Relaxed structures from a DFT study of interstitial Na at the Si core of the basal 30° Shockley partial in SiC (P63mc)

They can include metastable forms and reference structures, such as a clean host or a free molecule. Learned potentials proposed many of the starting structures, and made any amorphous part.

The defect in the dipole's cell (C448NaSi448, net moment 1 μB), relaxed in r2SCAN:
897
Lattice="19.1785 -20.1684 -0.681 18.2296 20.1684 0.7312 0 0 12.3107" pbc="T T T"
Si 11.866 0.263 0.039
C 19.051 -2.834 0.131
C 24.468 -2.811 0.13
Si 20.821 -2.202 0.092
C 15.386 -0.332 0.07
C 17.274 -17.959 0.206
Si 20.837 -17.334 0.206
C 20.896 -5.354 0.223
Si 19.104 -4.731 0.211
Si 15.481 -2.221 0.177
Si 26.274 -2.198 0.232
C 15.553 -15.437 0.29
C 20.887 -15.444 0.257
Si 19.114 -14.811 0.266
C 19.141 -12.916 0.293
C 24.501 -12.931 0.321
Si 15.585 -12.291 0.323
Si 20.926 -12.292 0.295
C 15.592 -10.407 0.321
C 20.932 -10.4 0.303
Si 17.369 -9.775 0.299
Si 22.715 -9.765 0.328
C 12.033 -7.894 0.349
C 17.359 -7.883 0.276
C 22.706 -7.861 0.318
Si 15.581 -7.263 0.29
Si 20.918 -7.245 0.277
C 15.557 -5.379 0.259
Si 13.778 -4.758 0.302
Si 24.494 -4.712 0.267
C 13.734 -2.865 0.265
Si 10.248 -2.319 0.332
C 13.806 -12.906 0.359
C 10.258 -10.39 0.419
C 26.289 -10.413 0.403
Si 12.038 -9.775 0.369
Si 10.254 -7.286 0.411
Si 26.287 -7.234 0.431
C 10.249 -5.415 0.416
C 26.286 -5.345 0.419
Si 28.075 -9.781 0.472
C 28.075 -7.875 0.509
Si 8.48 -4.785 0.493
C 8.486 -2.907 0.535
C 31.708 -5.374 0.642
Si 29.934 -4.739 0.612
Si 8.667 0.247 0.592
C 3.226 -2.846 0.677
Si 5.002 -2.222 0.656
C 30.062 -2.846 0.767
Si 31.825 -2.206 0.774
C 5.076 -0.328 0.754
Si 3.329 0.311 0.787
C 31.907 -0.305 0.878
Si 35.433 0.318 0.861
C 3.427 2.201 0.882
Si 7.051 2.786 0.944
Si 30.169 0.333 0.953
C 8.848 2.112 0.991
C 30.209 2.237 1.037
Si 33.743 2.842 0.975
C 7.09 4.682 1.003
Si 5.303 5.335 0.972
Si 28.489 2.978 1.136
Si 10.697 5.293 1.128
Si 32.019 5.373 1.068
C 10.691 7.205 1.135
Si 7.113 7.855 1.053
C 28.493 4.831 1.151
Si 26.711 5.426 1.217
C 26.71 7.301 1.215
Si 12.475 7.844 1.216
Si 28.489 7.907 1.16
C 12.472 9.741 1.234
Si 24.928 10.401 1.219
C 24.932 12.281 1.218
C 25 2.247 1.272
Si 12.521 2.783 1.349
Si 23.221 2.864 1.332
C 12.496 4.679 1.259
C 17.862 4.724 1.345
C 23.182 4.753 1.296
Si 16.074 5.346 1.322
Si 21.402 5.373 1.323
C 16.053 7.241 1.285
C 21.384 7.264 1.299
Si 17.828 7.873 1.302
Si 23.154 7.899 1.271
C 17.822 9.761 1.296
C 23.151 9.777 1.258
Si 14.256 10.379 1.274
Si 19.6 10.397 1.291
C 14.27 12.277 1.302
C 19.611 12.29 1.304
Si 12.491 12.903 1.276
Si 17.837 12.91 1.319
Si 23.162 12.909 1.268
C 23.179 14.791 1.303
Si 21.417 15.43 1.345
Si 25.081 0.34 1.369
C 14.336 2.187 1.411
C 19.697 2.216 1.395
Si 17.91 2.836 1.405
C 17.868 14.8 1.358
Si 16.099 15.432 1.368
C 16.158 17.328 1.441
Si 17.94 17.961 1.442
C 18.046 -0.323 1.544
C 23.343 -0.3 1.465
Si 19.792 0.321 1.492
C 18.013 19.857 1.513
Si 23.508 -2.188 1.627
Si 14.444 0.296 1.585
C 19.934 -17.961 1.733
C 16.382 -2.849 1.711
C 21.729 -2.823 1.654
Si 18.135 -2.212 1.654
C 12.657 -0.354 1.685
Si 18.17 -17.331 1.752
C 18.216 -15.442 1.801
Si 16.447 -14.808 1.829
Si 21.793 -14.817 1.804
C 21.818 -12.919 1.833
Si 18.252 -12.292 1.836
C 18.259 -10.405 1.837
Si 20.038 -9.771 1.837
C 14.693 -7.883 1.839
C 20.028 -7.875 1.816
Si 18.245 -7.256 1.806
C 18.22 -5.368 1.761
C 23.583 -5.337 1.809
Si 16.436 -4.742 1.778
Si 21.783 -4.721 1.755
Si 12.822 -2.236 1.798
C 16.471 -12.916 1.854
Si 12.926 -12.274 1.908
Si 23.606 -12.297 1.857
C 12.929 -10.398 1.9
C 23.609 -10.401 1.875
Si 14.703 -9.773 1.862
Si 25.394 -9.767 1.935
Si 12.913 -7.267 1.876
Si 23.599 -7.234 1.865
C 12.892 -5.381 1.858
Si 11.113 -4.759 1.938
C 11.063 -2.834 1.945
C 27.221 -2.726 1.923
Si 9.366 -9.773 1.966
C 9.364 -7.898 1.956
C 25.387 -7.861 1.956
Si 7.592 -7.275 2.017
C 7.601 -5.401 2.043
Si 27.197 -4.664 1.955
Si 28.97 -7.237 2.067
C 28.984 -5.333 2.104
Si 5.842 -4.75 2.107
Si 7.666 -2.26 2.118
Si 32.602 -4.733 2.206
C 5.879 -2.857 2.168
Si 2.358 -2.21 2.23
Si 29.069 -2.174 2.232
C 7.827 -0.368 2.196
C 32.676 -2.835 2.305
Si 34.461 -2.207 2.314
C 2.426 -0.315 2.305
Si 0.674 0.317 2.333
Si 6.027 0.286 2.282
C 34.538 -0.309 2.394
Si 32.78 0.326 2.436
Si 27.633 0.552 2.374
Si 4.345 2.819 2.438
C 29.276 -0.295 2.491
C 6.126 2.173 2.451
C 32.851 2.217 2.512
C 4.395 4.711 2.495
Si 9.78 2.725 2.621
Si 31.098 2.86 2.575
C 9.79 4.642 2.631
C 31.127 4.75 2.614
Si 8.001 5.307 2.567
C 8.009 7.217 2.597
C 27.616 2.379 2.693
Si 29.374 5.425 2.682
C 29.378 7.3 2.692
Si 9.794 7.844 2.666
C 9.791 9.747 2.701
C 25.816 9.78 2.749
Si 25.845 2.935 2.781
C 25.827 4.804 2.768
Si 13.393 5.325 2.8
Si 24.051 5.405 2.82
C 13.377 7.225 2.769
C 18.72 7.254 2.845
C 24.043 7.287 2.806
Si 15.155 7.861 2.815
Si 20.492 7.886 2.837
Si 25.818 7.909 2.761
C 15.149 9.753 2.818
C 20.488 9.77 2.826
Si 11.574 10.384 2.764
Si 16.93 10.39 2.834
Si 22.264 10.404 2.803
C 11.577 12.29 2.799
C 22.273 12.291 2.81
Si 20.502 12.914 2.843
C 26.027 -0.237 2.945
C 11.605 2.133 2.892
C 22.343 2.235 2.884
Si 15.234 2.821 2.937
Si 20.565 2.851 2.919
C 15.188 4.71 2.861
C 20.522 4.738 2.873
Si 18.74 5.361 2.876
C 16.942 12.286 2.854
Si 15.164 12.908 2.85
C 15.197 14.8 2.893
C 20.526 14.8 2.879
Si 18.761 15.433 2.905
C 20.676 -0.31 3.042
Si 22.42 0.339 2.98
C 17.031 2.204 2.954
C 18.809 17.327 2.969
C 15.394 -0.337 3.113
Si 17.138 0.309 3.061
C 19.023 -2.837 3.202
C 24.427 -2.786 3.218
Si 15.481 -2.225 3.239
Si 20.779 -2.201 3.157
C 17.274 -17.959 3.285
Si 20.839 -17.334 3.282
C 20.889 -15.444 3.334
Si 19.114 -14.811 3.344
C 15.559 -5.379 3.333
C 20.887 -5.359 3.298
Si 19.095 -4.732 3.287
Si 24.476 -4.692 3.35
C 13.735 -2.869 3.321
Si 26.213 -2.102 3.319
Si 11.787 0.253 3.288
C 15.554 -15.437 3.368
C 13.806 -12.905 3.437
C 19.141 -12.916 3.371
C 24.5 -12.925 3.399
Si 15.586 -12.29 3.4
Si 20.926 -12.292 3.372
C 15.592 -10.406 3.396
C 20.931 -10.402 3.38
Si 12.038 -9.774 3.445
Si 17.369 -9.775 3.375
Si 22.713 -9.767 3.405
C 12.034 -7.893 3.427
C 17.36 -7.882 3.351
C 22.701 -7.868 3.396
Si 15.581 -7.263 3.367
Si 20.915 -7.249 3.353
Si 13.78 -4.76 3.374
C 10.258 -10.386 3.497
C 26.289 -10.407 3.482
Si 28.072 -9.771 3.55
Si 10.254 -7.287 3.479
Si 26.286 -7.207 3.504
C 10.248 -5.417 3.486
C 26.283 -5.291 3.489
C 28.068 -7.859 3.588
Si 8.478 -4.791 3.582
C 8.474 -2.918 3.646
Si 10.227 -2.318 3.593
C 31.678 -5.354 3.716
Si 29.894 -4.704 3.682
C 3.229 -2.845 3.749
Si 5.005 -2.222 3.726
C 29.929 -2.807 3.789
Si 31.755 -2.195 3.834
C 5.086 -0.328 3.798
Si 3.333 0.311 3.845
Si 8.592 0.262 3.842
Si 35.433 0.319 3.941
C 31.868 -0.297 3.964
Si 30.112 0.348 4.03
C 3.43 2.201 3.957
Si 7.036 2.801 4.029
C 8.812 2.137 4.088
C 30.203 2.24 4.116
Si 33.743 2.844 4.053
C 7.082 4.693 4.083
Si 5.3 5.342 4.05
Si 32.02 5.374 4.146
Si 7.112 7.858 4.131
C 10.216 -0.509 4.156
Si 28.476 2.945 4.211
C 28.487 4.815 4.228
Si 10.699 5.294 4.202
C 10.692 7.207 4.212
Si 28.489 7.912 4.238
C 24.971 2.309 4.33
C 12.501 4.684 4.33
Si 26.712 5.429 4.292
C 26.71 7.304 4.292
Si 12.474 7.848 4.293
Si 23.151 7.902 4.348
C 12.468 9.748 4.311
C 23.151 9.78 4.336
Si 24.928 10.403 4.296
C 24.933 12.283 4.295
Si 23.163 12.91 4.344
Si 25.047 0.434 4.395
Si 12.534 2.793 4.42
Si 23.2 2.889 4.401
C 17.859 4.724 4.423
C 23.17 4.771 4.372
Si 16.072 5.346 4.4
Si 21.394 5.382 4.399
C 16.052 7.241 4.363
C 21.38 7.271 4.376
Si 17.827 7.874 4.379
C 17.822 9.763 4.373
Si 14.252 10.385 4.351
Si 19.599 10.399 4.369
C 14.259 12.287 4.379
C 19.611 12.291 4.381
Si 12.476 12.918 4.354
Si 17.836 12.912 4.397
C 17.865 14.801 4.435
C 23.18 14.792 4.376
Si 16.096 15.433 4.445
Si 21.418 15.43 4.421
C 23.315 -0.277 4.514
C 14.354 2.188 4.483
C 19.692 2.218 4.474
Si 17.906 2.835 4.483
C 16.156 17.329 4.518
Si 17.939 17.961 4.52
C 18.023 -0.322 4.624
Si 14.531 0.295 4.647
Si 19.774 0.322 4.57
C 18.012 19.857 4.594
C 21.66 -2.822 4.707
Si 18.12 -2.211 4.732
Si 23.408 -2.174 4.659
C 12.843 -0.369 4.741
C 19.937 -17.961 4.81
Si 18.171 -17.331 4.83
C 18.214 -5.367 4.84
Si 21.767 -4.719 4.827
C 16.366 -2.845 4.791
C 18.217 -15.442 4.879
Si 16.447 -14.808 4.907
Si 21.79 -14.812 4.883
C 16.47 -12.914 4.932
C 21.818 -12.915 4.911
Si 18.252 -12.292 4.913
Si 23.608 -12.294 4.936
C 18.258 -10.404 4.915
Si 14.708 -9.778 4.94
Si 20.037 -9.771 4.915
C 14.705 -7.895 4.917
C 20.025 -7.875 4.895
Si 18.243 -7.256 4.884
Si 23.593 -7.235 4.938
C 12.926 -5.42 4.936
C 23.57 -5.346 4.878
Si 16.429 -4.74 4.856
Si 12.869 -2.263 4.872
Si 12.926 -12.273 4.985
C 12.93 -10.396 4.978
C 23.611 -10.396 4.954
Si 9.367 -9.768 5.045
Si 25.397 -9.756 5.012
C 9.367 -7.89 5.034
C 25.39 -7.838 5.032
Si 12.931 -7.287 4.954
Si 11.153 -4.839 5.012
C 11.165 -3.01 5.015
C 27.147 -2.696 5.011
Si 7.591 -7.277 5.097
Si 28.962 -7.222 5.148
C 7.593 -5.405 5.124
Si 27.172 -4.633 5.06
C 28.966 -5.313 5.184
Si 5.833 -4.756 5.186
C 5.847 -2.87 5.248
Si 7.604 -2.252 5.2
Si 32.592 -4.73 5.276
Si 2.365 -2.21 5.307
Si 28.998 -2.148 5.318
C 7.615 -0.359 5.297
C 32.649 -2.833 5.355
Si 34.447 -2.206 5.378
C 2.444 -0.314 5.381
Si 0.682 0.316 5.409
Si 5.931 0.302 5.374
C 29.164 -0.262 5.539
C 34.532 -0.309 5.466
Si 32.777 0.326 5.501
C 6.102 2.187 5.531
Si 4.335 2.831 5.518
C 32.848 2.217 5.588
Si 31.096 2.861 5.646
C 4.389 4.719 5.573
Si 8.003 5.308 5.644
C 27.581 2.397 5.748
Si 9.799 2.738 5.688
C 9.796 4.65 5.707
C 31.125 4.75 5.69
Si 29.374 5.43 5.749
C 8.009 7.219 5.674
Si 9.794 7.846 5.743
Si 25.821 2.96 5.847
C 25.818 4.821 5.846
C 13.375 7.224 5.845
C 29.378 7.303 5.766
Si 25.817 7.911 5.839
C 9.789 9.752 5.777
C 25.817 9.783 5.827
Si 11.571 10.39 5.841
C 10.243 -0.517 5.896
C 25.866 -0.155 5.919
C 15.187 4.709 5.942
Si 13.391 5.322 5.88
Si 24.043 5.415 5.897
C 18.719 7.256 5.922
C 24.04 7.295 5.883
Si 15.154 7.861 5.892
Si 20.49 7.889 5.915
C 15.148 9.754 5.893
C 20.488 9.773 5.904
Si 16.929 10.391 5.911
Si 22.264 10.405 5.881
C 11.571 12.299 5.878
C 16.939 12.287 5.93
C 22.274 12.293 5.887
Si 15.16 12.911 5.926
Si 20.502 12.915 5.92
Si 22.411 0.349 6.045
C 11.636 2.151 5.951
C 17.03 2.205 6.038
C 22.341 2.245 5.963
Si 15.231 2.82 6.019
Si 20.562 2.854 5.997
C 20.519 4.742 5.95
Si 18.739 5.363 5.954
C 15.19 14.803 5.966
C 20.527 14.801 5.956
Si 18.761 15.434 5.982
C 18.813 17.329 6.045
C 20.672 -0.308 6.118
Si 27.567 0.569 6.055
C 24.243 -2.81 6.202
Si 20.762 -2.199 6.234
Si 25.921 -1.99 6.242
C 15.388 -0.332 6.227
Si 11.867 0.263 6.194
Si 17.135 0.31 6.163
C 19.013 -2.837 6.282
Si 15.483 -2.221 6.333
C 17.272 -17.959 6.361
Si 20.837 -17.333 6.361
C 15.552 -15.437 6.446
C 20.888 -15.443 6.412
Si 19.114 -14.811 6.422
C 19.141 -12.916 6.448
C 17.36 -7.881 6.432
Si 15.581 -7.263 6.446
Si 20.914 -7.248 6.431
C 15.559 -5.377 6.416
C 20.884 -5.357 6.377
Si 19.092 -4.731 6.366
Si 24.445 -4.691 6.417
C 13.736 -2.865 6.422
C 13.805 -12.906 6.515
C 24.502 -12.928 6.477
Si 15.585 -12.29 6.479
Si 20.926 -12.291 6.45
C 15.592 -10.406 6.477
C 20.931 -10.401 6.459
Si 12.038 -9.774 6.525
Si 17.369 -9.774 6.454
Si 22.713 -9.765 6.483
C 12.034 -7.893 6.505
C 22.701 -7.866 6.473
Si 13.779 -4.757 6.458
Si 10.249 -2.319 6.488
C 10.258 -10.389 6.575
C 26.289 -10.406 6.557
Si 28.071 -9.769 6.627
Si 10.254 -7.285 6.567
Si 26.285 -7.191 6.593
C 10.25 -5.414 6.572
C 26.28 -5.252 6.597
Si 8.481 -4.785 6.649
C 28.067 -7.854 6.667
C 8.487 -2.907 6.691
Si 8.668 0.247 6.748
C 31.686 -5.357 6.792
Si 29.902 -4.713 6.757
C 3.228 -2.846 6.833
C 29.949 -2.809 6.844
Si 5.003 -2.222 6.812
Si 31.769 -2.2 6.898
C 5.077 -0.328 6.91
Si 3.329 0.312 6.942
C 31.875 -0.301 7.026
Si 35.428 0.319 7.014
C 3.427 2.202 7.038
Si 30.132 0.337 7.094
C 8.848 2.113 7.146
Si 7.051 2.786 7.099
Si 33.741 2.842 7.129
Si 5.304 5.337 7.127
C 30.194 2.239 7.186
C 7.09 4.683 7.158
Si 32.017 5.372 7.224
Si 7.113 7.859 7.207
Si 28.479 2.991 7.268
C 28.489 4.84 7.3
Si 10.697 5.294 7.282
C 10.691 7.207 7.289
Si 28.488 7.908 7.317
C 24.965 2.322 7.414
C 12.496 4.679 7.414
Si 26.707 5.432 7.372
C 16.053 7.242 7.44
C 26.708 7.305 7.372
Si 12.474 7.847 7.369
Si 23.151 7.903 7.427
C 12.47 9.746 7.384
C 23.151 9.78 7.415
Si 14.253 10.384 7.428
Si 19.599 10.399 7.447
Si 24.928 10.402 7.375
C 24.932 12.282 7.374
Si 12.481 12.915 7.432
Si 23.163 12.909 7.424
Si 24.994 0.453 7.469
Si 12.521 2.783 7.504
Si 23.195 2.897 7.484
C 17.861 4.725 7.501
C 23.168 4.775 7.451
Si 16.074 5.347 7.477
Si 21.392 5.384 7.478
C 21.379 7.272 7.454
Si 17.827 7.875 7.457
C 17.822 9.763 7.45
C 14.262 12.285 7.455
C 19.61 12.291 7.458
Si 17.835 12.912 7.473
C 17.864 14.801 7.51
C 23.18 14.791 7.459
Si 16.094 15.433 7.518
Si 21.417 15.43 7.5
C 23.295 -0.28 7.602
C 14.337 2.187 7.567
C 19.698 2.218 7.555
Si 17.91 2.837 7.563
C 16.149 17.329 7.584
Si 17.935 17.961 7.592
Si 23.372 -2.182 7.73
C 18.047 -0.322 7.706
Si 14.447 0.296 7.742
Si 19.79 0.323 7.655
C 18.01 19.857 7.667
C 21.643 -2.826 7.798
Si 18.134 -2.211 7.82
C 12.659 -0.354 7.841
C 19.933 -17.961 7.887
Si 18.169 -17.331 7.906
C 18.219 -5.366 7.922
Si 16.436 -4.741 7.936
Si 21.763 -4.723 7.911
C 16.382 -2.848 7.873
C 18.216 -15.442 7.955
Si 16.447 -14.808 7.983
Si 21.793 -14.816 7.96
C 16.471 -12.916 8.009
C 21.819 -12.918 7.988
Si 18.252 -12.292 7.991
Si 23.607 -12.295 8.013
C 18.259 -10.404 7.993
C 23.609 -10.399 8.031
Si 14.703 -9.773 8.017
Si 20.038 -9.77 7.993
C 14.694 -7.883 7.995
C 20.028 -7.873 7.974
Si 12.913 -7.267 8.032
Si 18.245 -7.255 7.964
Si 23.593 -7.234 8.017
C 12.893 -5.381 8.014
C 23.567 -5.34 7.96
Si 12.824 -2.236 7.954
Si 12.924 -12.276 8.064
C 12.928 -10.399 8.056
Si 9.365 -9.773 8.123
Si 25.394 -9.761 8.085
C 9.364 -7.898 8.111
C 25.385 -7.851 8.105
Si 11.113 -4.759 8.094
C 11.065 -2.834 8.101
Si 7.592 -7.276 8.173
Si 28.987 -7.251 8.229
C 7.601 -5.401 8.198
Si 27.252 -4.7 8.214
C 29.023 -5.367 8.268
Si 5.842 -4.75 8.263
C 5.879 -2.857 8.324
Si 7.666 -2.26 8.273
Si 32.603 -4.733 8.354
C 32.664 -2.833 8.429
Si 2.356 -2.21 8.383
C 7.827 -0.368 8.351
Si 6.027 0.286 8.438
Si 27.617 0.604 8.364
C 27.471 -2.888 8.524
Si 29.169 -2.207 8.455
Si 34.454 -2.207 8.451
C 2.425 -0.315 8.459
C 34.53 -0.31 8.543
Si 0.673 0.317 8.486
Si 25.926 -2.003 8.578
Si 32.771 0.324 8.584
C 6.126 2.173 8.606
Si 4.345 2.819 8.593
C 29.241 -0.291 8.653
C 32.845 2.215 8.663
Si 31.091 2.856 8.727
C 4.395 4.711 8.65
Si 8.001 5.307 8.722
C 27.609 2.388 8.824
Si 9.779 2.725 8.776
C 9.79 4.642 8.785
C 31.123 4.746 8.768
Si 29.369 5.42 8.837
C 8.009 7.218 8.75
C 29.376 7.296 8.848
Si 9.794 7.845 8.819
Si 25.837 2.937 8.938
C 25.823 4.805 8.928
C 13.377 7.224 8.921
Si 25.817 7.908 8.919
C 9.792 9.748 8.852
C 25.816 9.78 8.906
Si 11.579 10.378 8.919
C 25.973 -0.154 8.961
C 11.605 2.133 9.047
C 22.35 2.239 9.047
C 15.189 4.71 9.017
C 20.523 4.739 9.029
Si 13.394 5.324 8.954
Si 18.741 5.361 9.033
Si 24.048 5.407 8.976
C 18.72 7.254 9.001
C 24.041 7.289 8.962
Si 15.155 7.861 8.969
Si 20.492 7.887 8.994
C 15.15 9.752 8.97
C 20.488 9.771 8.983
Si 16.93 10.39 8.989
Si 22.264 10.404 8.96
C 11.589 12.279 8.956
C 16.943 12.286 9.007
C 22.272 12.291 8.965
Si 15.165 12.907 9.004
Si 20.501 12.914 8.998
C 15.197 14.8 9.043
C 20.525 14.8 9.034
Si 22.429 0.342 9.147
C 17.032 2.205 9.112
Si 15.235 2.822 9.094
Si 20.568 2.851 9.08
Si 18.759 15.433 9.058
C 18.806 17.327 9.119
C 20.687 -0.308 9.212
Si 17.141 0.309 9.223
C 24.377 -2.791 9.261
Si 20.792 -2.198 9.339
C 15.397 -0.336 9.272
C 17.272 -17.96 9.437
Si 20.838 -17.335 9.437
Si 19.097 -4.73 9.45
C 19.033 -2.834 9.376
Si 15.484 -2.224 9.4
Si 11.787 0.253 9.443
C 15.553 -15.438 9.522
C 20.888 -15.444 9.489
Si 19.114 -14.811 9.498
C 19.141 -12.916 9.526
Si 20.926 -12.292 9.527
C 20.931 -10.401 9.536
Si 17.369 -9.775 9.531
C 17.36 -7.882 9.509
Si 15.582 -7.263 9.524
Si 20.916 -7.246 9.513
C 15.559 -5.378 9.491
C 20.889 -5.354 9.463
Si 13.78 -4.76 9.531
Si 24.494 -4.698 9.484
C 13.737 -2.869 9.479
C 13.806 -12.907 9.592
C 24.499 -12.927 9.554
Si 15.585 -12.291 9.555
C 15.592 -10.407 9.551
C 26.289 -10.411 9.634
Si 12.037 -9.775 9.601
Si 22.714 -9.766 9.562
C 12.034 -7.894 9.582
C 22.703 -7.864 9.553
Si 10.254 -7.287 9.635
C 10.248 -5.417 9.642
C 10.257 -10.389 9.653
Si 28.075 -9.781 9.705
C 28.075 -7.876 9.743
Si 26.284 -7.231 9.67
C 26.284 -5.34 9.675
Si 8.478 -4.791 9.738
Si 10.227 -2.318 9.749
Si 29.941 -4.736 9.847
C 8.474 -2.918 9.801
C 31.714 -5.374 9.873
C 3.226 -2.845 9.904
Si 5.004 -2.222 9.881
C 30.068 -2.833 9.978
Si 31.825 -2.203 10.003
C 5.085 -0.328 9.953
Si 3.333 0.311 9.999
Si 8.592 0.262 9.997
C 31.879 -0.301 10.12
Si 35.432 0.318 10.091
C 3.429 2.2 10.112
Si 30.122 0.343 10.202
C 8.812 2.137 10.243
Si 7.036 2.801 10.184
Si 33.741 2.842 10.205
C 7.082 4.693 10.237
Si 5.3 5.341 10.205
Na 27.508 -1.022 10.303
C 10.215 -0.509 10.311
C 30.204 2.232 10.273
Si 32.018 5.371 10.301
Si 7.112 7.856 10.284
Si 28.474 2.922 10.365
C 28.484 4.798 10.384
Si 10.699 5.293 10.356
C 10.692 7.205 10.365
Si 12.476 7.842 10.447
Si 28.487 7.908 10.395
C 25.001 2.263 10.504
C 12.501 4.684 10.485
C 23.181 4.756 10.53
Si 26.711 5.419 10.452
C 16.052 7.24 10.518
C 21.384 7.266 10.532
C 26.71 7.297 10.45
Si 17.828 7.873 10.535
Si 23.153 7.9 10.505
C 12.474 9.738 10.464
C 17.822 9.761 10.528
C 23.151 9.778 10.492
Si 14.257 10.379 10.506
Si 19.6 10.398 10.525
Si 24.928 10.402 10.452
C 14.272 12.277 10.534
C 19.611 12.29 10.537
C 24.932 12.282 10.45
Si 12.494 12.902 10.511
Si 23.162 12.909 10.499
C 23.179 14.792 10.531
Si 25.098 0.37 10.579
C 14.353 2.189 10.638
C 19.698 2.216 10.634
Si 12.534 2.793 10.575
Si 17.909 2.834 10.641
Si 23.221 2.869 10.566
C 17.861 4.723 10.579
Si 16.073 5.345 10.555
Si 21.402 5.375 10.556
Si 17.837 12.911 10.552
C 17.866 14.8 10.589
Si 16.097 15.431 10.598
Si 21.416 15.43 10.575
C 23.364 -0.291 10.682
Si 19.787 0.321 10.736
C 16.152 17.328 10.664
Si 17.937 17.96 10.671
C 18.011 19.856 10.746
Si 23.541 -2.177 10.841
C 18.033 -0.32 10.787
Si 14.53 0.296 10.803
C 21.75 -2.817 10.882
Si 18.132 -2.21 10.9
C 12.842 -0.369 10.896
C 19.936 -17.962 10.964
Si 18.17 -17.332 10.984
C 18.216 -15.442 11.033
Si 21.789 -14.814 11.038
Si 18.244 -7.255 11.042
C 18.217 -5.367 11
C 23.588 -5.329 11.033
Si 16.432 -4.74 11.015
Si 21.789 -4.716 10.987
C 16.374 -2.844 10.953
Si 12.868 -2.263 11.027
Si 16.447 -14.808 11.061
C 16.47 -12.915 11.087
C 21.816 -12.917 11.066
Si 12.925 -12.276 11.14
Si 18.252 -12.292 11.068
Si 23.605 -12.298 11.091
C 12.929 -10.399 11.133
C 18.259 -10.404 11.071
C 23.608 -10.403 11.109
Si 14.707 -9.779 11.095
Si 20.038 -9.77 11.071
C 14.704 -7.896 11.072
C 20.027 -7.874 11.052
Si 12.93 -7.288 11.109
Si 23.602 -7.232 11.094
C 12.926 -5.421 11.091
Si 9.367 -9.77 11.2
Si 25.393 -9.771 11.166
C 9.366 -7.891 11.189
C 25.385 -7.869 11.187
Si 11.153 -4.839 11.167
Si 27.253 -4.706 11.236
C 11.164 -3.01 11.17
Si 7.59 -7.277 11.252
Si 28.993 -7.262 11.301
C 7.592 -5.406 11.279
C 29.033 -5.385 11.339
Si 5.832 -4.756 11.341
Si 32.614 -4.739 11.437
C 5.846 -2.871 11.403
C 27.467 -2.93 11.417
Si 7.603 -2.252 11.355
C 32.694 -2.84 11.53
Si 2.363 -2.21 11.461
Si 34.47 -2.208 11.541
C 7.615 -0.359 11.452
C 2.444 -0.315 11.536
Si 5.93 0.302 11.529
Si 29.179 -2.29 11.572
C 34.543 -0.31 11.621
Si 0.682 0.316 11.564
C 29.208 -0.301 11.739
Si 32.789 0.326 11.658
C 6.102 2.187 11.686
C 32.852 2.217 11.743
Si 4.334 2.83 11.673
C 4.388 4.718 11.728
Si 9.798 2.738 11.843
Si 31.099 2.86 11.804
C 31.127 4.748 11.845
Si 8.002 5.307 11.799
C 8.009 7.217 11.829
C 27.603 2.37 11.923
C 9.796 4.649 11.862
Si 29.372 5.419 11.905
C 29.377 7.295 11.921
Si 9.795 7.841 11.898
C 9.794 9.742 11.932
Si 25.841 2.926 12.021
C 25.824 4.796 12.008
Si 13.391 5.321 12.036
C 13.376 7.221 12.002
C 24.043 7.285 12.039
Si 15.155 7.858 12.047
Si 25.818 7.907 11.995
C 15.15 9.749 12.05
C 25.817 9.781 11.982
Si 11.581 10.373 11.997
Si 22.264 10.404 12.037
C 11.595 12.27 12.033
C 22.274 12.292 12.043
C 10.242 -0.517 12.05
C 25.995 -0.305 12.13
C 11.636 2.151 12.106
C 22.358 2.228 12.122
C 15.187 4.709 12.098
C 20.527 4.735 12.106
Si 18.743 5.359 12.11
Si 24.052 5.401 12.055
C 18.722 7.253 12.078
Si 20.494 7.884 12.071
C 20.489 9.769 12.06
Si 16.931 10.388 12.067
C 16.945 12.283 12.086
Si 15.168 12.904 12.083
Si 20.502 12.914 12.076
C 15.205 14.795 12.125
C 20.527 14.801 12.112
Si 18.761 15.433 12.137
Si 22.454 0.331 12.217
C 17.028 2.205 12.192
Si 15.23 2.82 12.174
Si 20.574 2.847 12.155
C 18.81 17.328 12.199
C 20.703 -0.312 12.28
Si 17.134 0.311 12.317
Si 27.621 0.571 12.359
